Relaxed surfaces of Nb3Te (Pm-3n)

Miller indices refer to the conventional cell with roughly a = 5.3 Å. A slab's termination, or an adsorbate's site, needn't be the most stable one. Unless it was free, the lattice is the bulk crystal's, which may come from another functional.

A (100) slab (18 Nb and 6 Te atoms), relaxed in r2SCAN with the first 8 atoms held:
24
Lattice="5.2693 0 0 0 5.2693 0 0 0 29.2706" pbc="T T F"
Nb 0 2.635 12.659
Te 0 0 13.977
Nb 2.635 1.317 13.977
Nb 2.635 3.952 13.977
Nb 0 2.635 15.294
Nb 1.317 0 16.611
Nb 3.952 0 16.611
Te 2.635 2.635 16.611
Nb 0 2.635 7.565
Te 0 0 8.556
Nb 2.635 1.363 8.787
Nb 2.635 3.906 8.787
Nb 0 2.635 10.025
Nb 1.305 0 11.302
Nb 3.965 0 11.302
Te 2.635 2.635 11.367
Nb 0 2.635 17.974
Te 0 0 19.166
Nb 2.635 1.327 19.262
Nb 2.635 3.942 19.262
Nb 0 2.635 20.683
Nb 1.261 0 21.641
Nb 4.008 0 21.641
Te 2.635 2.635 22.029

A (320) slab (84 Nb and 28 Te atoms), relaxed in r2SCAN:
112
Lattice="5.2693 0 0 0 37.9974 0 0 0 25.0101" pbc="T T F"
Te 2.635 37.214 7.379
Nb 2.635 15.081 7.873
Nb 2.635 34.193 7.889
Te 0 2.878 8.137
Nb 1.393 12.506 8.249
Nb 3.876 12.506 8.249
Te 0 21.875 8.172
Nb 1.402 31.497 8.243
Nb 3.867 31.497 8.243
Nb 0 17.342 8.346
Nb 0 36.344 8.261
Nb 0 7.828 8.385
Nb 0 26.824 8.401
Te 2.635 6.483 8.602
Nb 2.635 9.398 8.566
Te 2.635 25.483 8.616
Nb 2.635 28.401 8.575
Nb 2.635 3.493 9.268
Nb 2.635 22.461 9.289
Nb 0 15.09 9.414
Nb 0 34.055 9.419
Te 0 10.312 9.481
Te 0 29.306 9.508
Nb 0 5.502 9.614
Nb 0 24.513 9.643
Nb 1.327 0.708 9.691
Nb 3.942 0.708 9.691
Nb 1.306 19.726 9.744
Nb 3.963 19.726 9.744
Nb 2.635 16.815 9.778
Nb 2.635 35.776 9.926
Te 2.635 13.934 10.42
Te 2.635 32.926 10.394
Nb 2.635 10.979 10.629
Nb 2.635 29.958 10.646
Nb 1.312 8.007 11
Nb 3.958 8.007 11
Nb 0 12.832 10.995
Nb 1.316 27.015 11.019
Nb 3.954 27.015 11.019
Nb 0 31.823 10.997
Nb 0 3.291 11.055
Te 0 17.526 11.125
Nb 0 22.309 11.084
Te 0 36.514 11.093
Nb 2.635 5.098 11.337
Nb 2.635 24.107 11.349
Te 2.635 2.216 11.83
Te 2.635 21.225 11.867
Nb 2.635 18.292 12.111
Nb 2.635 37.287 12.138
Nb 0 10.591 12.43
Nb 0 1.089 12.548
Te 0 5.834 12.49
Nb 1.309 15.345 12.505
Nb 3.96 15.345 12.505
Te 0 24.856 12.52
Nb 0 29.601 12.462
Nb 1.318 34.344 12.505
Nb 3.951 34.344 12.505
Nb 0 20.099 12.58
Nb 2.635 12.398 12.899
Nb 2.635 31.401 12.872
Te 2.635 9.465 13.143
Te 2.635 28.475 13.18
Nb 2.635 6.584 13.661
Nb 2.635 25.592 13.673
Nb 0 8.381 13.926
Te 0 13.164 13.885
Te 0 32.173 13.918
Nb 1.316 3.675 13.991
Nb 3.954 3.675 13.991
Nb 0 17.858 14.015
Nb 1.312 22.684 14.01
Nb 3.958 22.684 14.01
Nb 0 27.4 13.955
Nb 0 36.865 14.014
Nb 2.635 0.732 14.364
Nb 2.635 19.711 14.381
Te 2.635 16.756 14.59
Te 2.635 35.762 14.616
Nb 2.635 32.912 15.085
Nb 2.635 13.875 15.232
Nb 1.306 10.964 15.266
Nb 3.963 10.964 15.266
Nb 1.327 29.982 15.319
Nb 3.942 29.982 15.319
Nb 0 6.178 15.367
Nb 0 25.189 15.397
Te 0 1.384 15.502
Te 0 20.378 15.53
Nb 0 15.6 15.596
Nb 0 34.633 15.592
Nb 2.635 8.229 15.722
Nb 2.635 27.197 15.742
Nb 2.635 2.29 16.436
Te 2.635 5.207 16.394
Nb 2.635 21.292 16.444
Te 2.635 24.207 16.408
Nb 0 3.866 16.609
Nb 0 22.862 16.625
Nb 0 13.349 16.664
Nb 0 32.344 16.749
Te 0 8.815 16.838
Nb 1.393 18.184 16.761
Nb 3.876 18.184 16.761
Nb 1.402 37.19 16.768
Nb 3.867 37.19 16.768
Te 0 27.813 16.873
Nb 2.635 15.609 17.137
Nb 2.635 34.495 17.121
Te 2.635 31.474 17.632
